Relaxed structures: Pm-3m SrHg(100) on R-3m Ba2NF(10-14)

2 cells of SrHg(100) on 1 of Ba2NF(10-14), with [010] along [1-210]; the film is strained by +1.5% and +0.7% in the plane and −0.8% along its normal. The learned potential PET-MAD placed the film on the substrate, for up to three pairs of terminations. DFT then relaxed up to 6 Å on each side of the interface, with the rest of the substrate held and the rest of the film rigid, and the same atoms of each slab alone.

The interface (16 Ba, 8 F, 6 Hg, 8 N and 6 Sr atoms), relaxed in r2SCAN+rVV10:
44
Lattice="3.9768 0 0 0 8.0153 0 0 0 46.08" pbc="T T F"
Ba 0.005 0.511 6.967
Ba 3.97 4.147 7.194
F 2.002 6.34 7.155
N 1.993 2.205 7.315
F 0.005 0.23 9.762
Ba 1.984 2.364 9.857
N 0 4.272 9.878
Ba 1.987 6.12 9.981
Ba 0 4.276 12.681
Ba 0 0.039 12.841
F 1.988 2.158 12.761
N 1.988 6.165 12.761
Ba 1.988 6.249 15.503
N 0 0.123 15.584
F 0 4.131 15.584
Ba 1.988 2.012 15.664
Ba 0 0.207 18.326
N 1.988 2.096 18.407
F 1.988 6.104 18.407
Ba 0 3.985 18.487
Ba 1.988 2.18 21.149
F 0 0.061 21.229
N 0 4.069 21.229
Ba 1.988 5.958 21.31
Ba 3.976 4.13 23.956
N 1.986 6.032 24.125
Ba 3.974 7.905 24.229
F 1.986 2.008 24.254
F 3.972 3.817 26.539
Ba 1.986 5.969 26.885
N 3.972 7.988 26.871
Ba 1.984 1.886 27.074
Hg 3.972 7.869 29.187
Hg 3.968 3.782 29.801
Sr 1.98 1.71 31.325
Sr 1.98 5.931 31.266
Hg 3.969 3.829 33.155
Hg 3.968 7.809 33.304
Sr 1.98 1.809 35.125
Sr 1.98 5.817 35.125
Hg 3.967 3.814 37.135
Hg 3.967 7.822 37.135
Sr 1.979 1.808 38.973
Sr 1.979 5.815 38.973

The strained slab of Pm-3m SrHg(100) alone (6 Hg and 6 Sr atoms), relaxed in r2SCAN+rVV10:
12
Lattice="3.9768 0 0 0 8.0153 0 0 0 23.04" pbc="T T F"
Hg 3.963 3.79 6.827
Hg 3.963 7.798 6.827
Sr 1.975 1.789 8.615
Sr 1.975 5.796 8.615
Hg 3.963 3.794 10.522
Hg 3.963 7.802 10.522
Sr 1.975 1.789 12.453
Sr 1.975 5.797 12.453
Hg 3.963 3.794 14.462
Hg 3.963 7.802 14.462
Sr 1.974 1.788 16.3
Sr 1.974 5.795 16.3

The interface (16 Ba, 8 F, 6 Hg, 8 N and 6 Sr atoms), relaxed in r2SCAN+rVV10:
44
Lattice="3.9768 0 0 0 8.0153 0 0 0 46.08" pbc="T T F"
Ba 0.005 0.511 6.931
F 2.002 6.34 7.119
Ba 3.97 4.147 7.157
N 1.993 2.205 7.279
F 0.005 0.23 9.726
Ba 1.984 2.364 9.821
N 0 4.272 9.841
Ba 1.987 6.12 9.945
Ba 0 4.276 12.644
F 1.988 2.158 12.724
N 1.988 6.165 12.724
Ba 0 0.039 12.805
N 0 0.123 15.547
F 0 4.131 15.547
Ba 1.988 6.249 15.467
Ba 1.988 2.012 15.627
Ba 0 0.207 18.29
N 1.988 2.096 18.37
F 1.988 6.104 18.37
Ba 0 3.985 18.45
Ba 1.988 2.18 21.112
F 0 0.061 21.193
N 0 4.069 21.193
Ba 1.988 5.958 21.273
Ba 0 4.107 23.905
N 1.992 6.006 24.032
F 1.992 2.008 24.066
Ba 0.002 7.863 24.075
Ba 1.986 1.788 26.84
Ba 1.993 6.055 26.76
N 0.001 0.017 26.889
F 0.003 3.953 27.09
Sr 0.001 7.917 29.565
Sr 0.001 3.919 29.721
Hg 1.989 1.883 31.382
Hg 1.989 5.924 31.423
Sr 0 7.902 33.449
Sr 0 3.889 33.486
Hg 1.988 1.885 35.378
Hg 1.988 5.893 35.378
Sr 3.975 3.883 37.314
Sr 3.975 7.891 37.314
Hg 1.987 1.876 39.147
Hg 1.987 5.884 39.147

The strained slab of Pm-3m SrHg(100) alone (6 Hg and 6 Sr atoms), relaxed in r2SCAN+rVV10:
12
Lattice="3.9768 0 0 0 8.0153 0 0 0 23.04" pbc="T T F"
Sr 3.971 3.859 6.809
Sr 3.971 7.867 6.809
Hg 1.982 1.856 8.611
Hg 1.982 5.864 8.611
Sr 3.97 3.859 10.61
Sr 3.97 7.867 10.61
Hg 1.981 1.855 12.528
Hg 1.981 5.863 12.528
Sr 3.968 3.854 14.464
Sr 3.968 7.861 14.464
Hg 1.98 1.846 16.297
Hg 1.98 5.854 16.297
